Relaxed structures from a DFT study of an adlayer of EtCp on Rh(111)

They can include metastable forms and reference structures, such as a clean host or a free molecule. Learned potentials proposed many of the starting structures, and made any amorphous part.

A slab (C35H45Rh100), relaxed in rev-vdW-DF2 with the first 50 atoms held:
180
Lattice="13.4753 0 0 -6.7377 11.67 0 0 0 27.5" pbc="T T F"
Rh 0 1.556 6
Rh 2.695 1.556 6
Rh 5.39 1.556 6
Rh 8.085 1.556 6
Rh 10.78 1.556 6
Rh -1.347 3.89 6
Rh 1.348 3.89 6
Rh 4.043 3.89 6
Rh 6.738 3.89 6
Rh 9.433 3.89 6
Rh -2.695 6.224 6
Rh 0 6.224 6
Rh 2.695 6.224 6
Rh 5.39 6.224 6
Rh 8.085 6.224 6
Rh -4.043 8.558 6
Rh -1.347 8.558 6
Rh 1.348 8.558 6
Rh 4.043 8.558 6
Rh 6.738 8.558 6
Rh -5.39 10.892 6
Rh -2.695 10.892 6
Rh 0 10.892 6
Rh 2.695 10.892 6
Rh 5.39 10.892 6
Rh 1.348 0.778 8.2
Rh 4.043 0.778 8.2
Rh 6.738 0.778 8.2
Rh 9.433 0.778 8.2
Rh 12.128 0.778 8.2
Rh 0 3.112 8.2
Rh 2.695 3.112 8.2
Rh 5.39 3.112 8.2
Rh 8.085 3.112 8.2
Rh 10.78 3.112 8.2
Rh -1.347 5.446 8.2
Rh 1.348 5.446 8.2
Rh 4.043 5.446 8.2
Rh 6.738 5.446 8.2
Rh 9.433 5.446 8.2
Rh -2.695 7.78 8.2
Rh 0 7.78 8.2
Rh 2.695 7.78 8.2
Rh 5.39 7.78 8.2
Rh 8.085 7.78 8.2
Rh -4.043 10.114 8.2
Rh -1.347 10.114 8.2
Rh 1.348 10.114 8.2
Rh 4.043 10.114 8.2
Rh 6.738 10.114 8.2
Rh 5.38 0.008 10.392
Rh -1.351 2.348 10.364
Rh 1.353 2.345 10.364
Rh 4.066 2.327 10.364
Rh 6.737 2.334 10.367
Rh 9.437 2.325 10.376
Rh -2.679 4.662 10.386
Rh 0.001 4.67 10.374
Rh 2.696 4.66 10.367
Rh 5.406 4.67 10.39
Rh 8.079 4.67 10.367
Rh -4.042 7.016 10.377
Rh -1.343 7.01 10.388
Rh 1.337 6.994 10.358
Rh 4.044 7.001 10.375
Rh 6.726 7.008 10.357
Rh -2.697 9.338 10.373
Rh -0.023 9.327 10.383
Rh 2.702 9.318 10.379
Rh 5.381 9.344 10.399
Rh 8.08 9.329 10.369
Rh -4.039 11.664 10.358
Rh 1.338 11.662 10.364
Rh 4.046 11.659 10.357
Rh 6.73 11.666 10.379
Rh 2.699 1.546 12.499
Rh 10.753 1.549 12.539
Rh 0.026 1.553 12.475
Rh 4.03 3.879 12.49
Rh 9.44 3.902 12.499
Rh -2.718 6.213 12.496
Rh 2.683 6.221 12.485
Rh 8.092 6.22 12.498
Rh 1.334 8.551 12.511
Rh 6.721 8.572 12.547
Rh -5.424 10.915 12.508
Rh 0.007 10.873 12.498
Rh 2.663 10.865 12.511
Rh 8.087 1.539 12.569
Rh -0.008 6.224 12.617
Rh -4.075 8.569 12.627
Rh -2.695 10.911 12.594
Rh 5.387 1.556 12.743
Rh -1.364 3.885 12.744
Rh 1.372 3.888 12.672
Rh 6.747 3.89 12.689
Rh 5.387 6.207 12.656
Rh 4.013 8.555 12.726
Rh 5.34 10.949 12.679
Rh -1.359 8.558 12.764
H 11.059 1.429 14.356
C 11.366 0.329 14.553
C 7.696 1.818 14.61
C 6.145 6.733 14.629
C 6.353 8.189 14.583
C -3.95 9.681 14.627
C -2.668 10.4 14.642
C 6.326 1.265 14.704
C -0.61 3.33 14.726
C 7.544 3.281 14.657
C 0.854 3.396 14.696
C 6.149 3.592 14.734
C 1.215 4.785 14.667
C -0.013 5.612 14.653
C 4.726 6.471 14.686
C -2.245 8.086 14.734
C -3.703 8.263 14.689
C 5.02 8.783 14.678
C 5.372 2.338 14.787
C -1.157 4.655 14.772
C 4.015 7.765 14.759
C -1.6 9.368 14.779
H -4.886 10.162 14.924
H 0.111 0.606 15.015
H 8.339 3.94 15.012
H 2.166 5.175 15.033
H 6.925 6.058 14.988
H 6.143 0.274 15.103
H 1.47 2.593 15.098
H -3.076 5.641 15.117
H 4.277 5.567 15.098
H 1.926 7.376 15.067
H 9.086 7.527 15.112
H 7.176 8.645 15.139
H 4.873 9.765 15.091
H 0.338 10.288 15.144
H 8.512 1.363 15.176
H -1.118 2.492 15.195
H 5.762 4.478 15.221
H -1.792 7.207 15.173
H -2.603 11.332 15.207
H 2.545 11.349 15.204
H 3.44 1.489 15.266
H 3.517 3.245 15.283
H -0.007 6.529 15.252
C 12.606 0.271 15.361
H 10.474 3.936 15.518
C 2.745 7.937 15.547
H 2.46 8.997 15.503
C 3.594 11.467 15.469
C 4.079 2.337 15.563
C -2.425 4.875 15.57
H 0.213 8.598 15.554
C -0.343 9.545 15.595
C 5.596 11.423 16.606
C 4.172 11.15 16.671
C -2.133 5.21 17.04
C 2.897 7.496 17.01
C 4.313 2.327 17.081
H -1.585 6.159 17.144
H 3.129 6.423 17.091
C -0.638 9.899 17.059
H -1.162 10.862 17.149
H 4.843 1.415 17.395
H 4.921 3.19 17.393
H 6.927 9.053 17.363
H -5.893 11.505 17.371
H -1.523 4.419 17.504
H 3.709 8.053 17.503
H -1.273 9.13 17.527
H 3.652 10.734 17.536
H 3.356 2.37 17.624
H 10.405 5.299 17.611
H 1.966 7.678 17.569
H 0.297 9.972 17.637
C 6.582 11.184 17.709
C 6.639 9.725 18.185
H 13.065 0.157 18.573
H 5.66 9.391 18.558
H 7.368 9.603 19

A slab (C35H45Rh100), relaxed in rev-vdW-DF2 with the first 50 atoms held:
180
Lattice="13.4753 0 0 -6.7377 11.67 0 0 0 27.5" pbc="T T F"
Rh 0 1.556 6
Rh 2.695 1.556 6
Rh 5.39 1.556 6
Rh 8.085 1.556 6
Rh 10.78 1.556 6
Rh -1.347 3.89 6
Rh 1.348 3.89 6
Rh 4.043 3.89 6
Rh 6.738 3.89 6
Rh 9.433 3.89 6
Rh -2.695 6.224 6
Rh 0 6.224 6
Rh 2.695 6.224 6
Rh 5.39 6.224 6
Rh 8.085 6.224 6
Rh -4.043 8.558 6
Rh -1.347 8.558 6
Rh 1.348 8.558 6
Rh 4.043 8.558 6
Rh 6.738 8.558 6
Rh -5.39 10.892 6
Rh -2.695 10.892 6
Rh 0 10.892 6
Rh 2.695 10.892 6
Rh 5.39 10.892 6
Rh 1.348 0.778 8.2
Rh 4.043 0.778 8.2
Rh 6.738 0.778 8.2
Rh 9.433 0.778 8.2
Rh 12.128 0.778 8.2
Rh 0 3.112 8.2
Rh 2.695 3.112 8.2
Rh 5.39 3.112 8.2
Rh 8.085 3.112 8.2
Rh 10.78 3.112 8.2
Rh -1.347 5.446 8.2
Rh 1.348 5.446 8.2
Rh 4.043 5.446 8.2
Rh 6.738 5.446 8.2
Rh 9.433 5.446 8.2
Rh -2.695 7.78 8.2
Rh 0 7.78 8.2
Rh 2.695 7.78 8.2
Rh 5.39 7.78 8.2
Rh 8.085 7.78 8.2
Rh -4.043 10.114 8.2
Rh -1.347 10.114 8.2
Rh 1.348 10.114 8.2
Rh 4.043 10.114 8.2
Rh 6.738 10.114 8.2
Rh -4.046 7.015 10.347
Rh 0.005 0.015 10.373
Rh 2.719 0 10.393
Rh 8.077 0.01 10.384
Rh 10.774 0.009 10.352
Rh 1.346 2.329 10.374
Rh 4.034 2.331 10.371
Rh 6.737 2.327 10.364
Rh 9.432 2.349 10.41
Rh 12.123 2.319 10.382
Rh 0.013 4.652 10.371
Rh 2.684 4.674 10.387
Rh 5.376 4.679 10.379
Rh 8.09 4.662 10.356
Rh 10.779 4.662 10.371
Rh -1.341 7.007 10.371
Rh 1.361 7 10.36
Rh 4.036 6.998 10.376
Rh 6.721 6.992 10.361
Rh -5.383 9.335 10.362
Rh -2.683 9.337 10.375
Rh -0.006 9.342 10.407
Rh 2.698 9.329 10.364
Rh 5.381 9.339 10.358
Rh -1.34 11.656 10.399
Rh 5.362 1.576 12.508
Rh -1.373 3.886 12.5
Rh 4.053 3.889 12.501
Rh 6.719 3.917 12.508
Rh -2.66 6.227 12.472
Rh 0.016 6.217 12.508
Rh 8.041 6.245 12.473
Rh 1.343 8.538 12.495
Rh 6.749 8.569 12.49
Rh -5.406 10.867 12.488
Rh 2.724 10.874 12.517
Rh 5.396 10.894 12.488
Rh 2.682 1.527 12.604
Rh 10.74 1.53 12.616
Rh -4.069 8.55 12.62
Rh 4.046 8.568 12.642
Rh -0.033 1.53 12.708
Rh 8.035 1.659 12.667
Rh 1.343 3.884 12.665
Rh 9.427 3.986 12.688
Rh 2.663 6.217 12.687
Rh 5.377 6.215 12.729
Rh -1.327 8.528 12.683
Rh -2.673 10.877 12.71
Rh 0.087 10.926 12.678
H 9.599 6.032 14.223
C 9.978 0.899 14.576
C 2.1 1.688 14.637
C 2.074 3.155 14.644
C 9.529 4.988 14.645
C 3.379 8.06 14.616
C 2.617 11.228 14.558
C 1.138 11.377 14.631
C 0.677 1.243 14.742
C 7.614 1.155 14.747
C 8.874 1.837 14.692
C -0.149 2.421 14.709
C 0.708 3.613 14.686
C 4.556 6.028 14.742
C 3.177 6.597 14.727
C 5.519 7.097 14.718
C -2.272 8.116 14.675
C 4.782 8.376 14.662
C -3.611 8.761 14.677
C -1.25 9.117 14.731
C -3.325 10.215 14.686
C -1.912 10.437 14.733
H 5.474 1.521 14.923
H 2.939 3.727 14.975
H -2.121 7.097 15.036
H 2.585 8.713 14.976
H 5.207 9.307 15.043
H -6.045 10.773 15.043
H -1.164 2.457 15.105
H 9 2.839 15.068
H 0.378 4.565 15.097
H -1.757 4.671 15.111
H 6.526 7.031 15.124
H 3.109 10.437 15.126
H -4.047 10.908 15.109
H 10.891 1.058 15.161
H 2.883 1.187 15.218
H 4.769 5.046 15.174
H -0.26 8.935 15.151
H -1.465 11.317 15.18
H 6.515 2.88 15.316
H 7.349 5.074 15.284
H 0.59 10.671 15.261
H 5.889 11.549 15.342
C 6.426 1.788 15.43
C 0.238 0.006 15.486
C 10.689 4.61 15.463
H 8.564 7.229 15.483
H 7.89 8.859 15.506
C 8.38 4.862 15.564
H 1.22 6.656 15.617
C -4.659 8.282 15.664
C 2.218 6.245 15.858
H 2.102 5.163 15.961
C 10.276 4.245 16.721
C 8.832 4.418 16.779
C 6.356 1.431 16.922
C 0.556 0.089 16.985
H 6.241 0.348 17.082
C -4.191 8.421 17.121
H 1.638 0.196 17.163
C 2.695 6.793 17.214
H 2.755 7.891 17.218
H -3.311 7.787 17.309
H 0.055 0.957 17.441
H 7.277 1.749 17.433
H 5.504 1.936 17.402
H -3.92 9.461 17.362
H -1.327 3.562 17.484
H 3.695 6.405 17.465
H 6.955 10.852 17.508
H 8.215 4.209 17.656
H 8.49 8.105 17.814
C 11.142 3.808 17.863
H 2.004 6.489 18.015
H 10.737 2.878 18.304
H -1.769 5.795 18.558
C -2.221 4.876 18.961
H 10.263 5.141 19.358
H -1.6 4.525 19.798

A slab (C35H45Rh100), relaxed in rev-vdW-DF2 with the first 50 atoms held:
180
Lattice="13.4753 0 0 -6.7377 11.67 0 0 0 27.5" pbc="T T F"
Rh 0 1.556 6
Rh 2.695 1.556 6
Rh 5.39 1.556 6
Rh 8.085 1.556 6
Rh 10.78 1.556 6
Rh -1.347 3.89 6
Rh 1.348 3.89 6
Rh 4.043 3.89 6
Rh 6.738 3.89 6
Rh 9.433 3.89 6
Rh -2.695 6.224 6
Rh 0 6.224 6
Rh 2.695 6.224 6
Rh 5.39 6.224 6
Rh 8.085 6.224 6
Rh -4.043 8.558 6
Rh -1.347 8.558 6
Rh 1.348 8.558 6
Rh 4.043 8.558 6
Rh 6.738 8.558 6
Rh -5.39 10.892 6
Rh -2.695 10.892 6
Rh 0 10.892 6
Rh 2.695 10.892 6
Rh 5.39 10.892 6
Rh 1.348 0.778 8.2
Rh 4.043 0.778 8.2
Rh 6.738 0.778 8.2
Rh 9.433 0.778 8.2
Rh 12.128 0.778 8.2
Rh 0 3.112 8.2
Rh 2.695 3.112 8.2
Rh 5.39 3.112 8.2
Rh 8.085 3.112 8.2
Rh 10.78 3.112 8.2
Rh -1.347 5.446 8.2
Rh 1.348 5.446 8.2
Rh 4.043 5.446 8.2
Rh 6.738 5.446 8.2
Rh 9.433 5.446 8.2
Rh -2.695 7.78 8.2
Rh 0 7.78 8.2
Rh 2.695 7.78 8.2
Rh 5.39 7.78 8.2
Rh 8.085 7.78 8.2
Rh -4.043 10.114 8.2
Rh -1.347 10.114 8.2
Rh 1.348 10.114 8.2
Rh 4.043 10.114 8.2
Rh 6.738 10.114 8.2
Rh -2.688 9.329 10.35
Rh -0.01 0.021 10.375
Rh 2.695 0.007 10.364
Rh -1.349 2.337 10.387
Rh 1.345 2.335 10.369
Rh 4.032 2.324 10.371
Rh 6.74 2.329 10.354
Rh 9.43 2.346 10.391
Rh -0.009 4.678 10.395
Rh 2.681 4.667 10.359
Rh 5.387 4.683 10.389
Rh 8.092 4.665 10.357
Rh 10.772 4.668 10.42
Rh -4.026 6.982 10.373
Rh -1.347 6.995 10.371
Rh 1.342 7.003 10.369
Rh 4.05 7.004 10.38
Rh 6.733 7.002 10.364
Rh -5.391 9.34 10.357
Rh 0.004 9.34 10.38
Rh 2.699 9.338 10.406
Rh 5.384 9.334 10.363
Rh -1.328 11.653 10.365
Rh 1.35 11.666 10.369
Rh 4.029 11.667 10.366
Rh 5.368 1.553 12.487
Rh 10.791 1.56 12.515
Rh -1.381 3.871 12.518
Rh 4.057 3.886 12.498
Rh 6.719 3.876 12.512
Rh 2.686 6.202 12.506
Rh 8.088 6.215 12.489
Rh 1.359 8.543 12.496
Rh -4.069 8.572 12.491
Rh -5.392 10.867 12.497
Rh -2.701 10.881 12.496
Rh 5.384 10.909 12.502
Rh 8.042 1.552 12.562
Rh 1.377 3.886 12.589
Rh -1.387 8.569 12.558
Rh 6.752 8.57 12.553
Rh -0.018 1.546 12.736
Rh 2.701 1.525 12.686
Rh 9.367 3.858 12.702
Rh 0.014 6.224 12.675
Rh 5.399 6.198 12.728
Rh 4.048 8.549 12.693
Rh -0.025 10.876 12.72
Rh 2.7 10.89 12.671
Rh -2.713 6.228 12.764
H 9.274 5.041 14.548
C 9.208 0.3 14.633
C 7.939 1.031 14.586
C 1.519 3.316 14.614
C -0.147 7.334 14.629
C -1.397 8.124 14.599
C 6.317 8.354 14.594
C 6.853 0.04 14.723
C 2.039 1.009 14.715
C 2.613 2.324 14.68
C 0.265 2.545 14.689
C -0.484 5.947 14.73
C 6.183 6.894 14.671
C 4.021 7.792 14.724
C 4.946 8.89 14.661
C 0.727 10.414 14.738
C 2.186 10.566 14.718
C 0.562 1.138 14.778
C -1.944 5.844 14.777
C 4.793 6.529 14.778
C -2.511 7.165 14.756
C 8.957 4.027 14.873
H 10.13 0.773 14.972
H 0.817 7.73 14.953
H 4.746 9.896 15.022
H 2.547 0.125 15.108
H 7.818 1.982 15.091
H 3.597 2.578 15.073
H -0.658 2.98 15.078
H 6.744 4.463 15.078
H 6.994 6.283 15.062
H -4.076 8.576 15.121
H 7.133 8.845 15.134
H -1.488 9.077 15.128
H -1.971 11.38 15.146
H 5.285 1.402 15.201
H 1.63 4.235 15.193
H 0.147 5.205 15.209
H 3.022 7.841 15.163
H 0.272 9.564 15.229
H 2.823 9.844 15.218
H 4.726 4.434 15.288
H -2.417 5.003 15.272
H 6.74 10.824 15.328
H 12.158 0.332 15.407
H 3.187 5.288 15.396
H 8.912 6.889 15.355
C 5.588 0.373 15.47
C 7.643 4.045 15.522
C -3.739 7.596 15.517
C 13.23 0.185 15.617
C 4.264 5.383 15.602
H 10.864 3.067 15.657
C 9.814 3.31 15.817
C 7.733 3.431 16.749
C 9.088 2.949 16.93
C 5.779 0.263 16.991
C -3.46 7.703 17.024
C 0.023 0.382 17.117
C 4.491 5.61 17.104
H -2.645 8.413 17.234
H 6.613 0.895 17.328
H 5.566 5.67 17.332
H -0.738 10.895 17.284
H 1.085 0.217 17.355
H -0.237 1.404 17.434
H 4.02 6.548 17.438
H -3.174 6.722 17.434
H 4.869 0.581 17.523
H 6.918 3.308 17.464
H -4.358 8.047 17.56
H 4.06 4.785 17.692
H 6.165 11.346 17.716
H 10.616 1.841 17.921
C 9.59 2.193 18.122
H 8.975 1.285 18.273
H 10.211 3.915 19.304
C 9.572 3.026 19.41
H 8.554 3.376 19.64
H 9.932 2.442 20.27

A slab (C42H54Rh100), relaxed in rev-vdW-DF2 with the first 50 atoms held:
196
Lattice="13.4753 0 0 -6.7377 11.67 0 0 0 27.5" pbc="T T F"
Rh 0 1.556 6
Rh 2.695 1.556 6
Rh 5.39 1.556 6
Rh 8.085 1.556 6
Rh 10.78 1.556 6
Rh -1.347 3.89 6
Rh 1.348 3.89 6
Rh 4.043 3.89 6
Rh 6.738 3.89 6
Rh 9.433 3.89 6
Rh -2.695 6.224 6
Rh 0 6.224 6
Rh 2.695 6.224 6
Rh 5.39 6.224 6
Rh 8.085 6.224 6
Rh -4.043 8.558 6
Rh -1.347 8.558 6
Rh 1.348 8.558 6
Rh 4.043 8.558 6
Rh 6.738 8.558 6
Rh -5.39 10.892 6
Rh -2.695 10.892 6
Rh 0 10.892 6
Rh 2.695 10.892 6
Rh 5.39 10.892 6
Rh 1.348 0.778 8.2
Rh 4.043 0.778 8.2
Rh 6.738 0.778 8.2
Rh 9.433 0.778 8.2
Rh 12.128 0.778 8.2
Rh 0 3.112 8.2
Rh 2.695 3.112 8.2
Rh 5.39 3.112 8.2
Rh 8.085 3.112 8.2
Rh 10.78 3.112 8.2
Rh -1.347 5.446 8.2
Rh 1.348 5.446 8.2
Rh 4.043 5.446 8.2
Rh 6.738 5.446 8.2
Rh 9.433 5.446 8.2
Rh -2.695 7.78 8.2
Rh 0 7.78 8.2
Rh 2.695 7.78 8.2
Rh 5.39 7.78 8.2
Rh 8.085 7.78 8.2
Rh -4.043 10.114 8.2
Rh -1.347 10.114 8.2
Rh 1.348 10.114 8.2
Rh 4.043 10.114 8.2
Rh 6.738 10.114 8.2
Rh 2.685 4.66 10.349
Rh 6.738 6.996 10.338
Rh 5.387 9.35 10.344
Rh 0.008 0.017 10.373
Rh 2.7 0.005 10.376
Rh 8.088 0.001 10.375
Rh 10.767 0.011 10.354
Rh 1.347 2.33 10.368
Rh 4.035 2.317 10.371
Rh 6.744 2.324 10.357
Rh 12.131 2.324 10.386
Rh 9.423 2.352 10.399
Rh -2.697 4.675 10.385
Rh 0.002 4.674 10.391
Rh 5.385 4.667 10.364
Rh 8.098 4.661 10.351
Rh -4.036 7.026 10.371
Rh -1.336 6.994 10.382
Rh 1.347 7.006 10.37
Rh 4.045 7.014 10.383
Rh -5.376 9.336 10.381
Rh -2.691 9.332 10.361
Rh 0.005 9.331 10.412
Rh 2.706 9.343 10.443
Rh -1.341 11.657 10.373
Rh 5.37 1.568 12.493
Rh 10.787 1.578 12.516
Rh -1.376 3.897 12.512
Rh 4.059 3.895 12.5
Rh 6.728 3.901 12.498
Rh -2.682 6.224 12.517
Rh 2.708 6.191 12.49
Rh 8.06 6.207 12.468
Rh 6.726 8.576 12.502
Rh -5.414 10.89 12.488
Rh 5.374 10.917 12.484
Rh 1.333 3.875 12.584
Rh 5.359 6.173 12.591
Rh 1.341 8.539 12.592
Rh -1.35 8.569 12.562
Rh -2.666 10.886 12.558
Rh 0.026 10.91 12.604
Rh -0.02 1.53 12.744
Rh 2.703 1.547 12.69
Rh 8.052 1.608 12.677
Rh 9.402 3.938 12.712
Rh 0.014 6.219 12.665
Rh -4.129 8.539 12.733
Rh 4.055 8.564 12.692
Rh 2.718 10.904 12.671
C 5.665 8.018 14.322
H 9.416 5.681 14.419
H 1.642 5.779 14.416
H 6.648 8.615 14.356
H 2.214 8.177 14.451
C 1.31 3.337 14.621
C -1.765 8.995 14.567
C -2.6 10.22 14.555
C 0.628 11.215 14.626
C 9.617 0.278 14.657
C 7.38 1.017 14.71
C 2.14 1.128 14.733
C 8.751 1.454 14.69
C 0.174 2.401 14.714
C 2.52 2.505 14.66
C 0.807 6.466 14.688
C 5.684 6.598 14.678
C -2.638 7.849 14.688
C -3.974 9.728 14.655
C 2.045 10.786 14.68
C 0.657 1.052 14.802
H 5.283 1.477 14.804
C 9.424 4.643 14.812
H 6.632 6.063 14.752
C 1.263 7.832 14.901
C -3.999 8.31 14.888
H 10.639 0.307 15.032
H 3.478 2.882 15.015
H -1.84 4.361 14.996
H -2.27 6.875 15.016
C 4.555 8.617 15.019
H -0.788 8.969 15.038
H -4.817 10.339 14.963
H 9.105 2.397 15.074
H -0.797 2.687 15.116
H -2.278 11.091 15.139
H 2.78 0.387 15.198
H 6.348 2.83 15.208
H 1.288 4.235 15.238
H 4.465 9.689 15.185
H 2.36 9.87 15.157
H -0.107 10.676 15.227
H 6.7 10.688 15.153
C 6.223 1.747 15.339
C 10.662 4.217 15.46
C 13.408 0.013 15.627
H 8.141 6.746 15.613
H 12.346 0.297 15.663
H 4.399 4.322 15.711
H 7.323 4.585 15.68
C 4.676 6.411 15.705
C 8.38 4.365 15.802
C 0.02 6.135 15.863
C 4.031 7.613 15.912
C 8.527 7.726 15.903
H 7.66 8.398 16.011
H -0.466 5.185 16.068
C 0.772 8.272 16.132
C 4.505 5.131 16.455
H 3.245 7.784 16.643
H 0.968 9.229 16.617
C 10.389 3.682 16.701
C 0.002 7.222 16.724
C 6.059 1.408 16.829
C 8.956 3.807 16.914
H 5.853 0.336 16.981
H 5.452 4.905 16.982
H 2.392 5.341 16.959
H -5.22 11.26 17.09
C -6.267 11.601 17.064
H -3.47 6.817 17.221
H 5.225 1.978 17.265
H -1.086 3.25 17.328
C -4.259 7.58 17.266
H 6.977 1.657 17.383
C 3.348 5.104 17.449
H 0.427 0.916 17.555
H -3.808 8.53 17.593
H 11.233 1.961 17.658
C 11.356 3.063 17.669
H 6.611 10.893 17.658
H 8.429 3.498 17.818
H 3.256 4.111 17.916
H 8.486 7.263 18.026
C -0.649 7.291 18.071
H -1.402 6.492 18.151
H -1.193 8.248 18.172
H 3.499 5.84 18.253
C 11.194 3.557 19.111
H -2.146 4.647 19.172
H 0.875 6.189 19.175
C 0.36 7.16 19.221
H 1.128 7.947 19.165
H 10.193 3.326 19.503
H -1.544 3.083 19.776
H -0.139 7.24 20.198

A slab (C42H54Rh100), relaxed in rev-vdW-DF2 with the first 50 atoms held:
196
Lattice="13.4753 0 0 -6.7377 11.67 0 0 0 27.5" pbc="T T F"
Rh 0 1.556 6
Rh 2.695 1.556 6
Rh 5.39 1.556 6
Rh 8.085 1.556 6
Rh 10.78 1.556 6
Rh -1.347 3.89 6
Rh 1.348 3.89 6
Rh 4.043 3.89 6
Rh 6.738 3.89 6
Rh 9.433 3.89 6
Rh -2.695 6.224 6
Rh 0 6.224 6
Rh 2.695 6.224 6
Rh 5.39 6.224 6
Rh 8.085 6.224 6
Rh -4.043 8.558 6
Rh -1.347 8.558 6
Rh 1.348 8.558 6
Rh 4.043 8.558 6
Rh 6.738 8.558 6
Rh -5.39 10.892 6
Rh -2.695 10.892 6
Rh 0 10.892 6
Rh 2.695 10.892 6
Rh 5.39 10.892 6
Rh 1.348 0.778 8.2
Rh 4.043 0.778 8.2
Rh 6.738 0.778 8.2
Rh 9.433 0.778 8.2
Rh 12.128 0.778 8.2
Rh 0 3.112 8.2
Rh 2.695 3.112 8.2
Rh 5.39 3.112 8.2
Rh 8.085 3.112 8.2
Rh 10.78 3.112 8.2
Rh -1.347 5.446 8.2
Rh 1.348 5.446 8.2
Rh 4.043 5.446 8.2
Rh 6.738 5.446 8.2
Rh 9.433 5.446 8.2
Rh -2.695 7.78 8.2
Rh 0 7.78 8.2
Rh 2.695 7.78 8.2
Rh 5.39 7.78 8.2
Rh 8.085 7.78 8.2
Rh -4.043 10.114 8.2
Rh -1.347 10.114 8.2
Rh 1.348 10.114 8.2
Rh 4.043 10.114 8.2
Rh 6.738 10.114 8.2
Rh 2.684 4.66 10.349
Rh 6.737 6.995 10.338
Rh 5.388 9.35 10.345
Rh 0.009 0.017 10.373
Rh 2.7 0.006 10.377
Rh 8.088 0.002 10.373
Rh 10.768 0.012 10.353
Rh 1.347 2.33 10.369
Rh 4.035 2.317 10.371
Rh 6.744 2.323 10.356
Rh 12.132 2.324 10.387
Rh 9.424 2.353 10.4
Rh -2.697 4.675 10.385
Rh 0.002 4.674 10.392
Rh 5.384 4.666 10.364
Rh 8.098 4.661 10.351
Rh -4.037 7.027 10.371
Rh -1.336 6.994 10.384
Rh 1.347 7.006 10.37
Rh 4.044 7.016 10.38
Rh -5.377 9.335 10.384
Rh -2.69 9.333 10.361
Rh 0.006 9.331 10.413
Rh 2.705 9.343 10.441
Rh -1.341 11.657 10.373
Rh 5.37 1.569 12.493
Rh 10.787 1.578 12.517
Rh -1.377 3.897 12.512
Rh 4.057 3.894 12.5
Rh 6.729 3.901 12.498
Rh -2.685 6.224 12.517
Rh 2.706 6.191 12.487
Rh 8.06 6.208 12.467
Rh 6.726 8.571 12.507
Rh -5.414 10.89 12.49
Rh 5.377 10.916 12.483
Rh 1.331 3.878 12.586
Rh 5.354 6.172 12.583
Rh 1.338 8.539 12.598
Rh -1.352 8.571 12.562
Rh -2.667 10.888 12.559
Rh 0.027 10.912 12.602
Rh -0.018 1.53 12.745
Rh 2.702 1.55 12.692
Rh 8.051 1.61 12.677
Rh 9.402 3.941 12.716
Rh 0.007 6.22 12.664
Rh -4.127 8.541 12.735
Rh 4.056 8.568 12.682
Rh 2.719 10.906 12.658
C 5.655 7.997 14.329
H 9.43 5.686 14.429
H 1.589 5.775 14.403
H 2.235 8.149 14.425
H 6.654 8.559 14.365
C 9.63 0.288 14.647
C 1.296 3.348 14.627
C -1.766 8.998 14.567
C -2.599 10.224 14.558
C 0.643 11.215 14.62
C 7.39 1.017 14.71
C 2.151 1.148 14.738
C 8.759 1.459 14.688
C 0.17 2.399 14.716
C 2.516 2.53 14.664
C 0.786 6.483 14.706
C 5.624 6.575 14.684
C -2.641 7.854 14.696
C -3.973 9.735 14.665
C 2.062 10.792 14.667
C 0.668 1.056 14.805
H 5.293 1.48 14.811
C 9.438 4.648 14.82
H 6.544 5.993 14.759
C 1.261 7.849 14.863
C -4.001 8.317 14.895
H 10.652 0.319 15.02
H 3.469 2.924 15.014
H -1.823 4.371 15.012
H -2.272 6.879 15.02
C 4.563 8.629 15.027
H -0.787 8.972 15.033
H -4.814 10.35 14.969
H 9.111 2.402 15.073
H -0.804 2.676 15.117
H 2.386 9.874 15.134
H 6.715 10.688 15.145
H -2.272 11.095 15.139
H 2.798 0.413 15.203
H 6.363 2.823 15.235
H 1.263 4.245 15.245
H 4.495 9.704 15.181
H -0.09 10.673 15.22
C 6.234 1.739 15.351
C 10.676 4.221 15.469
H 8.077 6.771 15.517
C 13.424 0.01 15.626
H 12.361 0.291 15.665
H 7.336 4.588 15.686
C 4.588 6.411 15.679
C 8.392 4.366 15.808
H 4.709 4.299 15.855
C 0.027 6.19 15.903
C 3.994 7.641 15.9
C 8.5 7.713 15.873
H 7.658 8.411 16.011
H -0.471 5.253 16.14
C 0.801 8.325 16.099
C 4.34 5.153 16.447
H 1.019 9.293 16.549
H 3.256 5.003 16.592
H 3.207 7.826 16.628
C 10.4 3.678 16.706
C 0.042 7.303 16.739
C 6.071 1.374 16.834
C 8.966 3.798 16.916
H 5.878 0.298 16.97
H -5.203 11.252 17.086
C -6.251 11.589 17.062
H -3.531 6.699 17.156
C 9.157 7.462 17.236
H 5.228 1.926 17.278
H -1.08 3.201 17.311
H 6.984 1.627 17.395
H 0.439 0.899 17.561
H -3.878 8.385 17.643
H 6.629 10.873 17.649
H 11.2 1.967 17.715
C 11.364 3.063 17.678
H 6.127 5.292 17.702
H -1.692 9.271 17.663
H 8.438 3.483 17.818
C 5.039 5.166 17.817
H 8.407 7.092 17.952
H -1.48 6.75 18.123
C -0.609 7.424 18.088
H 4.858 4.227 18.362
H 4.668 5.998 18.433
C -1.039 8.851 18.443
H -0.171 9.519 18.548
H 0.085 7.054 18.866
C 11.248 3.623 19.1
H -2.034 4.706 19.111
H -1.588 8.871 19.396
H 10.242 3.461 19.513
H -1.506 3.14 19.775
